Relaxed surfaces of Na2Zn11S12 (P-3m1)

Miller indices refer to the conventional cell with roughly a = 7.6 Å, c = 19.3 Å. A slab's termination, or an adsorbate's site, needn't be the most stable one. Unless it was free, the lattice is the bulk crystal's, which may come from another functional.

A (11-22) slab (20 Na, 120 S and 110 Zn atoms), relaxed in r2SCAN+rVV10 with the first 66 atoms held:
250
Lattice="13.1498 0 0 0 20.8062 0 0 0 35.2058" pbc="T T F"
S 2.192 15.117 15.235
S 8.887 15.277 15.297
Zn 7.68 0.096 15.447
Zn 4.411 15.662 15.448
Zn 1.105 0.085 15.476
S 12.067 0.859 15.738
S 5.492 0.842 15.78
Na 0 6.248 15.836
Na 6.575 6.248 15.836
S 1.083 11.637 15.933
S 7.658 11.653 15.892
Zn 5.47 12.399 16.225
Zn 12.045 12.41 16.196
Zn 8.739 17.64 16.223
S 4.263 18.025 16.374
S 10.958 18.184 16.437
S 2.194 7.978 16.514
S 8.767 8.004 16.524
Zn 5.485 3.006 16.615
Zn 12.06 3.014 16.595
Zn 4.383 8.797 16.835
Zn 10.971 8.793 16.833
S 1.097 3.824 16.927
S 7.672 3.825 16.923
S 11.994 14.622 16.967
S 5.419 14.546 17.162
Zn 1.082 14.96 17.237
Zn 7.657 14.978 17.193
Zn 4.365 20.204 17.228
Zn 10.958 20.335 17.28
S 2.192 0.16 17.527
S 8.741 0.158 17.526
Na 3.287 5.555 17.603
Na 9.862 5.555 17.603
S 4.383 10.95 17.679
S 10.984 10.952 17.68
Zn 8.767 11.582 17.926
Zn 2.21 11.712 17.977
Zn 12.068 16.939 18.013
Zn 5.493 16.956 17.968
S 1.156 17.37 18.044
S 7.731 17.294 18.239
S 5.478 7.286 18.279
S 12.053 7.285 18.283
Zn 2.192 2.314 18.371
Zn 8.754 2.317 18.373
Zn 1.09 8.104 18.59
Zn 7.665 8.096 18.61
S 4.381 3.132 18.692
S 10.958 3.106 18.682
S 8.767 13.732 18.769
S 2.312 13.892 18.832
Zn 10.986 14.276 18.982
Zn 1.105 19.517 18.981
Zn 7.68 19.506 19.01
S 5.492 20.28 19.273
S 12.067 20.263 19.314
Na 0 4.863 19.37
Na 6.575 4.863 19.37
S 1.083 10.268 19.426
S 7.658 10.252 19.468
Zn 5.47 11.025 19.73
Zn 12.045 11.014 19.759
Zn 2.164 16.255 19.758
S 10.837 16.64 19.909
S 4.383 16.799 19.971
S 7.931 0.933 7.343
S 12.157 11.227 7.66
Zn 6.03 0.317 8.119
S 5.43 3.64 8.54
S 11.918 3.841 8.475
Zn 0.725 12.257 8.564
Zn 7.493 2.762 8.691
Na 0.153 9.042 8.729
S 1.176 14.45 8.782
Na 6.846 9.06 8.869
S 11.168 0.155 9.069
Zn 0.902 3.99 9.075
S 4.231 20.765 9.213
Zn 8.957 20.778 9.215
S 2.257 10.716 9.512
S 8.762 10.72 9.455
Zn 10.939 11.364 9.561
Zn 12.346 15.093 9.591
S 1.107 6.315 9.722
S 11.843 17.325 9.691
S 7.661 6.603 9.845
Zn 5.818 5.35 9.942
Zn 11.082 2.257 9.989
Zn 12.078 5.522 9.958
Zn 4.427 2.181 10.056
Zn 4.134 11.66 10.387
S 2.244 2.886 10.471
S 8.858 2.991 10.466
S 4.51 13.825 10.504
Na 9.767 8.427 10.604
S 10.977 13.583 10.581
Zn 0.684 17.689 10.57
Na 3.243 8.328 10.651
Zn 2.32 14.426 10.797
Zn 5.534 20.026 10.944
Zn 12 19.968 10.913
S 1.166 20.099 10.863
S 7.77 20.135 11.005
S 5.499 10.018 11.201
S 12.085 9.961 11.229
Zn 8.71 5.164 11.332
Zn 8.997 14.4 11.311
Zn 2.264 5.024 11.459
Zn 7.783 10.873 11.491
S 8.576 16.567 11.489
S 4.389 5.912 11.635
Zn 1.067 10.839 11.581
S 10.887 5.979 11.747
S 2.328 16.698 11.663
Zn 10.746 17.131 11.782
Zn 1.068 1.422 11.92
Zn 7.735 1.462 11.93
S 5.507 2.242 12.145
S 12.048 2.227 12.147
Na 6.628 7.658 12.335
S 1.122 13.043 12.337
Na 0.013 7.645 12.38
S 7.638 12.993 12.435
Zn 5.435 13.831 12.6
Zn 2.222 19.035 12.64
Zn 12.074 13.737 12.685
S 10.865 19.429 12.783
S 4.446 19.55 12.859
S 2.211 9.361 13.026
S 8.776 9.362 13.027
Zn 12.047 4.342 13.127
Zn 5.496 4.365 13.122
Zn 4.422 10.16 13.346
Zn 10.978 10.16 13.298
S 1.076 5.185 13.41
S 7.658 5.192 13.409
S 5.43 16.027 13.431
S 12.018 15.997 13.383
Zn 7.721 16.328 13.609
Zn 1.135 16.364 13.645
Zn 10.94 0.792 13.711
Zn 4.413 0.899 13.751
S 2.177 1.52 13.947
S 8.77 1.554 13.976
S 4.421 12.34 14.122
S 10.967 12.326 14.133
Na 3.297 6.951 14.161
Na 9.835 6.986 14.186
Zn 2.2 12.956 14.398
Zn 12.04 18.272 14.418
Zn 8.789 13.088 14.479
Zn 5.545 18.278 14.51
S 7.764 18.767 14.481
S 1.147 18.698 14.615
S 5.494 8.651 14.75
S 12.065 8.66 14.753
Zn 2.163 3.658 14.881
Zn 8.752 3.686 14.876
S 4.361 4.471 15.126
S 10.947 4.505 15.139
Zn 1.083 9.482 15.119
Zn 7.678 9.494 15.09
S 2.195 6.625 20.036
S 8.754 6.573 20.001
Zn 5.473 1.624 20.174
Zn 12.05 1.615 20.19
S 1.086 2.447 20.41
S 7.653 2.439 20.408
Zn 4.391 7.441 20.362
Zn 10.933 7.366 20.377
S 11.989 13.145 20.696
S 5.463 13.176 20.687
Zn 1.078 13.642 20.782
Zn 10.938 18.843 20.771
Zn 4.361 18.972 20.819
Zn 7.75 13.648 20.895
S 2.136 19.553 21.043
S 8.757 19.58 21.024
Na 3.264 4.123 21.15
Na 9.838 4.121 21.21
S 10.964 9.537 21.185
S 4.401 9.58 21.23
Zn 5.505 15.501 21.44
Zn 2.206 10.262 21.49
Zn 8.788 10.266 21.51
Zn 12.103 15.662 21.561
S 7.779 15.91 21.748
S 5.448 5.861 21.777
S 12.053 5.879 21.757
S 1.249 15.902 21.764
Zn 2.159 0.934 21.884
Zn 8.748 0.949 21.901
Zn 1.023 6.746 22.083
S 4.36 1.748 22.194
S 10.935 1.712 22.191
Zn 7.717 6.585 22.164
S 2.198 12.425 22.408
S 8.728 12.335 22.488
Zn 7.65 18.181 22.5
Zn 1.058 18.138 22.631
Zn 4.508 12.947 22.811
S 11.997 18.843 22.813
S 5.461 18.912 22.835
Na 6.638 3.407 22.944
S 7.581 8.792 22.865
Na 13.061 3.373 23.008
S 1.082 8.896 23.028
Zn 12.001 9.612 23.247
Zn 5.422 9.637 23.403
Zn 4.089 6.48 23.504
S 8.709 5.098 23.557
S 2.188 5.205 23.551
S 4.86 15.267 23.689
S 11.557 15.357 23.733
Zn 11.975 0.224 23.801
Zn 5.438 0.283 23.83
Zn 10.041 13.717 23.848
Zn 4.056 17.391 23.847
S 1.05 0.961 23.905
S 7.651 1.008 23.934
Zn 10.866 5.784 23.859
Zn 7.222 15.367 23.946
Zn 10.583 17.355 23.916
S 11.857 11.748 24.286
Zn 0.989 11.915 24.272
S 5.336 11.655 24.432
S 10.891 8.052 24.646
S 8.566 18.015 24.612
Zn 8.836 9.063 24.695
Zn 7.512 12.216 24.663
S 2.107 18.074 24.664
Na 3.03 2.637 24.828
S 4.469 8.133 24.882
Zn 9.055 20.237 24.891
Zn 2.551 20.279 24.897
Na 9.879 2.704 24.983
Zn 2.329 8.892 25.114
Zn 0.688 5.751 25.248
S 12.038 4.493 25.317
S 8.395 14.204 25.421
S 10.891 0.255 25.76
S 4.32 0.462 25.768
S 2.293 11.144 25.966
Zn 10.703 11.007 26.13
S 8.501 10.677 26.155
Zn 12.223 8.282 26.464
S 1.155 7.484 26.59
Zn 0.572 10.639 27.122
S 11.806 10.049 27.905

A (12-31) slab (20 Na, 120 S and 110 Zn atoms), relaxed in r2SCAN+rVV10 with the first 133 atoms held:
250
Lattice="20.0866 0 0 -7.1738 19.5304 0 0 0 29.77" pbc="T T F"
S 0.72 12.452 11.744
S 10.76 12.452 11.742
S 2.87 15.671 11.748
Zn 4.322 1.894 11.824
S 12.896 15.676 11.767
Zn 6.462 4.684 11.922
Zn 16.482 4.681 11.902
Zn 2.87 13.377 12.043
Zn 12.905 13.374 12.053
S 16.381 2.357 12.181
S 7.174 18.74 12.19
S 6.496 2.374 12.316
Zn 0.705 7.897 12.326
Zn 10.765 7.898 12.34
S -2.949 18.921 12.259
Zn 7.174 16.449 12.484
Zn -2.881 16.59 12.479
Zn -0.726 19.369 12.5
Zn 9.353 19.373 12.531
S 0.692 5.596 12.618
S 10.769 5.599 12.647
S 2.87 8.79 12.631
S 12.914 8.817 12.626
Na 5.022 10.714 12.802
Na 15.065 10.714 12.802
S -2.871 12.61 12.978
S 7.174 12.638 12.973
S -0.726 15.828 12.956
S 9.351 15.832 12.985
Zn 0.69 2.054 13.072
Zn 10.77 2.058 13.103
Zn 12.925 4.838 13.124
Zn 2.87 4.979 13.12
S 12.992 2.506 13.345
Zn -0.721 13.529 13.264
Zn 9.338 13.531 13.278
S 3.547 19.053 13.287
S 2.87 2.688 13.414
S -6.338 19.071 13.423
Zn -2.861 8.054 13.551
Zn 7.174 8.051 13.561
Zn 3.581 16.744 13.681
Zn 13.648 16.747 13.702
Zn 12.895 0.003 13.779
S 17.234 5.752 13.836
S 7.174 5.757 13.855
S -0.717 8.976 13.862
S 9.324 8.976 13.86
Na 1.435 10.872 14.034
Na 11.478 10.872 14.034
S 3.586 12.768 14.206
S 13.633 12.768 14.209
S -4.304 15.987 14.213
S 5.722 15.992 14.232
Zn 17.235 2.211 14.289
Zn -0.711 5 14.387
Zn 9.308 4.997 14.367
Zn -4.304 13.693 14.508
Zn 5.731 13.69 14.517
S 9.207 2.673 14.646
S 0 19.056 14.655
S 9.964 19.238 14.723
S -0.678 2.691 14.781
Zn 3.591 8.215 14.805
Zn 13.618 8.213 14.791
Zn 0 16.765 14.949
Zn 10.031 16.906 14.944
Zn 9.353 0.159 14.996
Zn 19.36 0.155 14.965
S 3.595 5.916 15.112
S 13.605 5.912 15.083
S 5.741 9.134 15.091
S 15.782 9.106 15.096
Na -2.152 11.03 15.267
Na 7.891 11.03 15.267
S 10.042 12.926 15.443
S 0 12.954 15.438
S 12.187 16.144 15.421
Zn 13.603 2.371 15.537
S 2.177 16.148 15.45
Zn 3.596 2.375 15.568
Zn 5.751 5.154 15.589
Zn 15.782 5.295 15.585
Zn 2.164 13.847 15.743
Zn 12.191 13.845 15.729
S 5.818 2.822 15.81
S -3.626 19.369 15.752
S 15.782 3.004 15.879
S 6.575 19.387 15.888
Zn 0 8.367 16.026
Zn 10.051 8.37 16.016
Zn -3.593 17.06 16.146
Zn 5.721 0.319 16.244
Zn 6.474 17.063 16.167
S 0 6.073 16.32
S 10.06 6.068 16.301
S 2.15 9.292 16.324
S 12.196 9.292 16.327
Na 4.304 11.188 16.499
Na 14.348 11.188 16.499
S -3.588 13.084 16.671
S 6.459 13.084 16.674
S -1.452 16.308 16.697
S 8.609 16.303 16.678
Zn 10.061 2.527 16.754
Zn 2.134 5.313 16.832
Zn 12.201 5.316 16.852
Zn -1.443 14.006 16.982
Zn 8.609 14.009 16.972
S 2.034 2.989 17.11
S 12.913 19.372 17.12
S 9.964 0.023 17.188
S 12.235 3.007 17.246
Zn 6.444 8.529 17.256
Zn 16.504 8.531 17.269
Zn 12.186 0.471 17.43
Zn 12.913 17.081 17.414
Zn 2.858 17.222 17.409
Zn 2.179 0.475 17.461
S 6.431 6.228 17.548
S 16.508 6.232 17.577
S -1.433 9.45 17.556
S 8.609 9.422 17.561
Na 0.717 11.346 17.732
Na 10.761 11.346 17.732
S 2.868 13.243 17.908
S 12.913 13.27 17.902
S -4.996 16.464 17.915
S 5.013 16.461 17.886
Zn 6.429 2.687 18.002
Zn 16.509 2.691 18.033
Zn 8.609 5.611 18.05
Zn -1.423 5.47 18.054
S 5.002 4.699 7.685
S 7.103 8.136 7.71
Zn 5.264 7.019 8.08
S -2.298 18.356 8.257
S 7.339 1.909 8.418
Zn 5.164 2.355 8.533
Zn 7.007 4.29 8.634
S 1.314 5.03 8.758
S 3.524 8.248 8.962
Na 5.653 10.141 9.013
Zn -0.474 19.197 9.144
Zn 1.548 7.172 9.221
Na 15.854 10.457 9.216
S 0.091 15.387 9.184
Zn -1.945 16.325 9.186
S -2.166 12.124 9.284
Zn 3.371 4.485 9.483
S -5.805 18.44 9.464
S 3.368 2.024 9.714
Zn 8.069 7.874 9.753
Zn -0.475 13.353 9.977
Zn -3.683 19.074 10.014
S 17.888 5.101 10.095
S 7.981 5.409 10.242
S -0.05 8.489 10.156
S 10.175 8.526 10.199
S 6.772 15.427 10.334
Na 2.185 10.413 10.357
Na 12.026 10.543 10.358
S 4.284 12.34 10.446
Zn -5.571 16.461 10.397
Zn -1.961 7.258 10.462
S 14.297 12.264 10.519
S -3.565 15.45 10.529
Zn -0.016 4.586 10.597
Zn 4.702 15.808 10.632
Zn 8.098 1.773 10.759
S 0.224 2.183 10.815
S 10.282 2.245 10.816
Zn -3.658 13.054 10.787
S 10.77 18.809 10.752
S 0.829 18.756 10.886
Zn 9.849 4.392 11.02
Zn 6.138 13.385 11.141
Zn 18.202 1.791 11.152
Zn 4.374 7.787 11.16
Zn 0.663 16.402 11.159
Zn -7.035 19.193 11.217
S 14.318 5.302 11.327
S 16.469 8.605 11.323
S 4.33 5.436 11.365
S 6.481 8.705 11.395
Na -1.452 10.58 11.53
Na 8.804 10.517 11.61
Zn 14.478 7.448 11.716
Zn 10.903 16.75 11.662
Zn 13.265 8.307 18.097
Zn -5.041 14.134 18.172
S 6.655 0.186 18.333
Zn 5.058 14.125 18.281
S 8.645 3.371 18.432
S 16.434 0.173 18.475
S 18.701 3.166 18.529
Zn 18.694 0.763 18.635
Zn 2.9 8.863 18.568
Zn -0.502 17.304 18.621
Zn 9.318 17.325 18.637
S 5.051 9.611 18.732
S 2.842 6.437 18.764
S 15.004 9.596 18.798
Zn 4.817 5.353 18.899
S 12.744 6.318 18.856
Zn 1.312 14.568 18.873
Na 7.18 11.374 19.076
Na -2.751 11.523 19.133
S 9.327 13.409 19.108
S -0.7 13.523 19.144
S 11.479 16.58 19.166
Zn 2.864 2.808 19.33
Zn 14.904 5.736 19.333
S 1.578 16.719 19.263
Zn -2.392 19.402 19.41
Zn 6.103 17.646 19.545
Zn 11.464 14.212 19.598
S 12.375 0.152 19.701
S 2.659 0.314 19.7
S 5.063 3.32 19.739
S 15.05 3.387 19.688
Zn -0.605 9.122 19.869
S -0.717 6.645 19.968
S 1.503 9.897 20.001
Zn -2.306 14.864 20.038
Zn -4.383 17.386 19.98
Zn 1.243 5.545 20.126
Zn 7.65 14.607 20.118
Na 3.733 11.495 20.293
S -4.227 13.718 20.336
Zn 14.07 1.364 20.375
Na 13.874 11.713 20.398
S 5.729 13.519 20.361
S -2.082 17.087 20.399
S 7.978 16.84 20.464
Zn 16.316 8.677 20.6
Zn 12.607 17.801 20.739
Zn 16.781 0.162 20.774
Zn -0.649 2.947 20.802
S 19.076 0.425 20.94
S 1.531 3.551 21.035
Zn 17.728 5.804 21.313
S 15.658 6.667 21.298
S -2.168 9.983 21.263
Zn 14.039 14.804 21.363
Zn 16.258 2.967 21.634
S 12.269 13.535 21.594
S -5.696 16.985 21.787
S 15.325 0.976 22.248
S 18.105 3.885 22.421

A (21-30) slab (20 Na, 120 S and 110 Zn atoms), relaxed in r2SCAN+rVV10 with the first 98 atoms held:
250
Lattice="19.3716 0 0 0 20.0866 0 0 0 27.2454" pbc="T T F"
Zn 1.062 15.764 11.531
S 4.633 15.765 11.532
Zn 6.952 15.774 11.542
S 4.635 5.739 11.552
Zn 6.948 5.739 11.552
S 11.573 5.739 11.552
Zn 15.415 5.739 11.552
S 17.724 5.739 11.552
S 11.544 15.784 11.554
Zn 15.555 15.794 11.565
S 17.896 15.861 11.643
S 1.476 3.705 11.943
S 14.739 13.639 11.942
Zn 18.309 13.639 11.94
Zn 3.817 3.605 11.963
S 7.827 3.589 11.966
Zn 12.42 3.575 11.968
S 14.739 3.562 11.971
Zn 18.309 3.56 11.971
Zn 3.817 13.624 11.983
S 7.827 13.629 11.968
Zn 12.42 13.634 11.954
S 1.476 13.591 12.08
Na 9.686 1.435 12.38
Na 9.686 11.478 12.38
S 17.896 9.365 12.68
Zn 1.062 9.317 12.82
S 4.633 9.317 12.819
Zn 6.952 9.322 12.806
S 11.544 9.327 12.792
Zn 15.555 9.332 12.777
S 17.896 19.251 12.817
Zn 1.062 19.396 12.789
S 4.633 19.395 12.789
Zn 6.952 19.381 12.792
S 11.544 19.367 12.795
Zn 15.555 19.351 12.798
S 1.476 7.095 13.117
Zn 3.817 7.162 13.195
S 7.827 7.172 13.207
Zn 12.42 7.182 13.218
S 14.739 7.191 13.228
Zn 18.309 7.192 13.229
S 1.647 17.217 13.209
Zn 3.957 17.217 13.209
S 7.799 17.217 13.209
Zn 12.424 17.217 13.209
S 14.737 17.217 13.209
Na 9.686 5.022 13.623
Na 9.686 15.065 13.623
Zn 1.062 2.851 14.016
S 4.633 2.853 14.017
Zn 6.952 2.861 14.028
S 11.544 2.871 14.039
S 4.635 12.913 14.037
Zn 6.948 12.913 14.037
S 11.573 12.913 14.037
Zn 15.415 12.913 14.037
S 17.724 12.913 14.037
Zn 15.555 2.881 14.051
S 17.896 2.949 14.128
Zn 12.42 0.721 14.439
S 14.739 0.726 14.427
Zn 18.309 0.726 14.425
Zn 3.817 10.778 14.448
S 1.476 10.879 14.428
Zn 3.817 0.711 14.468
S 7.827 0.717 14.453
Zn 12.42 10.749 14.453
S 14.739 10.735 14.456
Zn 18.309 10.734 14.456
S 7.827 10.763 14.451
S 1.476 0.678 14.565
Na 9.686 8.609 14.865
Na 9.686 18.652 14.865
S 17.896 16.539 15.165
S 17.896 6.338 15.302
Zn 15.555 6.439 15.283
Zn 1.062 6.483 15.274
S 4.633 6.482 15.275
Zn 6.952 6.469 15.277
S 11.544 6.454 15.28
Zn 1.062 16.491 15.305
S 4.633 16.491 15.304
Zn 6.952 16.496 15.291
S 11.544 16.501 15.277
Zn 15.555 16.506 15.262
S 1.476 14.269 15.602
S 1.647 4.304 15.694
Zn 3.957 4.304 15.694
S 7.799 4.304 15.694
Zn 12.424 4.304 15.694
S 14.737 4.304 15.694
Zn 3.817 14.336 15.68
S 7.827 14.346 15.692
Zn 12.42 14.356 15.703
S 14.739 14.364 15.713
Zn 18.309 14.366 15.714
S 17.854 5.167 7.504
Na 9.898 16.985 7.512
S 4.636 5.088 7.706
S 4.557 15.087 7.737
S 17.884 15.185 7.67
S 11.576 5.007 7.761
S 11.777 15.084 7.786
S 1.6 2.631 8.102
S 1.522 12.668 8.082
S 14.795 2.671 8.158
S 7.807 2.783 8.248
Zn 0.55 4.584 8.207
S 15.022 12.898 8.189
Zn 15.818 4.643 8.277
S 7.873 12.863 8.253
Zn 0.884 14.752 8.327
Zn 15.591 15.085 8.269
Zn 6.742 4.731 8.361
Zn 6.675 14.715 8.378
Zn 3.698 3.273 8.567
Zn 12.711 3.368 8.631
Na 9.689 10.669 8.577
Zn 3.682 13.225 8.604
Zn 17.523 13.22 8.629
Na 9.74 0.903 8.661
S 17.877 8.672 8.686
Zn 12.762 13.343 8.707
S 17.809 18.81 8.826
S 4.585 8.635 8.894
S 4.552 18.708 8.924
S 11.498 8.655 9
S 11.426 18.69 9.023
S 1.498 6.41 9.264
Zn 12.225 6.509 9.3
Zn 18.102 6.455 9.344
S 14.743 6.409 9.412
Zn 3.862 6.486 9.392
S 7.794 16.508 9.412
S 1.456 16.587 9.41
Zn 3.918 16.575 9.401
S 7.827 6.438 9.492
Zn 0.591 8.444 9.509
Zn 15.844 8.394 9.546
Zn 12.268 16.59 9.458
S 14.678 16.637 9.54
Zn 18.358 16.749 9.53
Zn 15.725 18.657 9.497
Na 9.725 4.324 9.646
Zn 6.664 8.364 9.58
Zn 6.632 18.49 9.611
Na 9.762 14.25 9.751
S 17.898 2.204 10.199
Zn 1.108 2.134 10.28
S 4.61 2.13 10.345
S 11.585 2.138 10.318
Zn 6.964 2.195 10.266
Zn 15.538 2.171 10.259
Zn 1.029 12.168 10.293
Zn 7.002 12.196 10.259
S 11.674 12.152 10.288
S 17.908 11.977 10.379
Zn 15.471 12.096 10.397
S 4.636 12.163 10.357
S 1.467 19.974 10.645
Zn 3.82 20.037 10.648
Zn 18.337 0 10.683
Zn 3.99 9.91 10.66
Zn 12.366 9.86 10.656
S 1.65 10.011 10.713
S 7.803 10.019 10.71
S 14.725 9.981 10.71
Zn 12.329 20.041 10.665
S 7.819 20.069 10.72
S 14.684 0.049 10.792
Na 9.755 7.842 11.024
Na 9.712 17.952 11.13
Na 9.643 2.188 16.123
Na 9.64 12.19 16.21
S 11.559 0.017 16.529
S 17.722 0.024 16.528
S 4.665 0.068 16.54
S 4.663 9.99 16.451
S 11.564 10.066 16.532
Zn 7.025 0.144 16.586
Zn 15.386 0.115 16.584
Zn 1.04 10.05 16.567
Zn 7.015 10.139 16.585
Zn 15.545 10.107 16.598
S 17.904 10.157 16.601
Zn 3.889 18.035 16.842
S 7.8 7.919 16.92
S 14.754 7.913 16.903
S 14.739 17.964 16.889
S 1.455 18.152 16.861
Zn 3.826 7.881 16.983
Zn 12.397 7.88 16.98
Zn 18.264 7.917 16.957
Zn 12.376 17.896 16.985
Zn 18.34 17.947 16.962
S 7.686 17.98 16.957
S 1.472 7.834 17.051
Na 9.639 5.829 17.467
Zn 12.715 1.643 17.646
Zn 3.5 1.626 17.686
Zn 18.771 1.585 17.736
Zn 3.657 11.502 17.75
Zn 12.737 11.671 17.653
Zn 1.021 13.386 17.724
S 4.706 13.508 17.691
Na 9.592 15.699 17.743
Zn 7.037 3.547 17.833
S 4.612 3.616 17.837
S 11.54 3.59 17.815
Zn 15.521 3.561 17.84
S 11.591 13.632 17.771
S 17.918 13.552 17.834
Zn 1.232 3.592 17.891
Zn 7.184 13.528 17.89
Zn 15.451 13.555 17.852
S 17.881 3.629 18.001
S 7.929 1.421 18.237
S 7.885 11.408 18.225
S 14.789 1.416 18.341
S 14.823 11.417 18.328
S 1.569 11.319 18.42
Zn 6.576 16.764 18.536
S 1.485 1.38 18.57
Zn 6.682 6.749 18.561
Zn 1.881 16.918 18.621
Zn 15.679 16.884 18.647
Na 9.65 19.248 18.553
Zn 15.688 6.789 18.672
Na 9.659 9.339 18.661
Zn 12.666 5.378 18.869
Zn 12.671 15.354 18.878
Zn 18.513 15.377 18.933
Zn 3.543 5.408 18.969
Zn 18.829 5.474 19.042
S 11.506 7.251 18.985
Zn 3.824 15.052 18.988
S 11.543 17.269 19.005
S 4.593 7.357 19.089
S 17.781 7.423 19.144
S 4.299 17.273 19.059
S 17.839 17.458 19.164
S 7.76 5.026 19.426
S 14.746 4.963 19.528
S 14.808 15.032 19.519
S 7.5 15.069 19.524
S 1.493 14.947 19.569
Na 9.509 3.095 19.735
S 1.52 4.865 19.741
